Trigonal Mg3InGe8 from first principles

This crystal was built from MgGe2 (R-3m; itself a constructed crystal) by replacing 25% of the Mg by Cd in an ordered pattern, then replacing Cd by In.

How was it computed?
We optimised the atoms and lattice with plane-wave r2SCAN in our DFT code, keeping the symmetry. For comparison we relaxed it with PBEsol (our DFT code) and the machine-learned potential MACE-MPA-0.

Computing times, on virtual CPUs of a shared Intel Xeon server
Method | k-points | One run
r2SCAN (our DFT code) | 5×5×5 | 1.7 min on 1 CPU
PBEsol (our DFT code) | 5×5×5 | 61 s on 1 CPU
r2SCAN (our DFT code, second run) | 5×5×5 | 61 s on 1 CPU
HSE06 (our DFT code) | 5×5×5 | 1.8 min on 6 CPUs
HISS (our DFT code) | 5×5×5 | 1.7 min on 6 CPUs
MACE-MPA-0 | n/a | under 1 s on 1 CPU
One run is the wall time to compute the 12-atom cell from scratch, at fixed geometry with those k-points, plus any analysis of its bands, orbitals and charges, which differs between methods.

The density of states is a broadened average over interpolated bands, and can be 20% or more from the value at the Fermi level itself.

Where are the atoms?
data_Mg3InGe8
_symmetry_space_group_name_H-M 'R-3m'
_symmetry_Int_Tables_number 166
_cell_length_a 7.843
_cell_length_b 7.843
_cell_length_c 14.549
_cell_angle_alpha 90
_cell_angle_beta 90
_cell_angle_gamma 120
loop_
_atom_site_label
_atom_site_fract_x
_atom_site_fract_y
_atom_site_fract_z
In1 0 0 0
Mg1 0 0.5 0
Ge1 0 0 0.2154
Ge2 0.1647 0.3293 0.1298

What is known of its stability?
At 0 K, r2SCAN finds no imaginary vibration at the zone centre. In r2SCAN it is unstable against its elements.

What does the calculation predict?
Property | r2SCAN | PBEsol | MACE-MPA-0
Formation energy (eV/atom) | 0.031 | −0.004 | 0.010
Volume per atom (Å³) | 21.53 | 21.36 | 21.90
Bulk modulus (GPa) | n/a | 54 | 47
Density of states within 0.4 eV of E_F (states/eV per atom) | 0.22 | 0.26 | n/a
Shear modulus (GPa) | n/a | 27 | 17
Debye temperature from elasticity (K) | n/a | 278 | 221

It has no band gap in r2SCAN. It has none in HSE06 or HISS either. VdW-DF2 in the program VASP disagrees on the volume per atom, giving 24.93 Å³.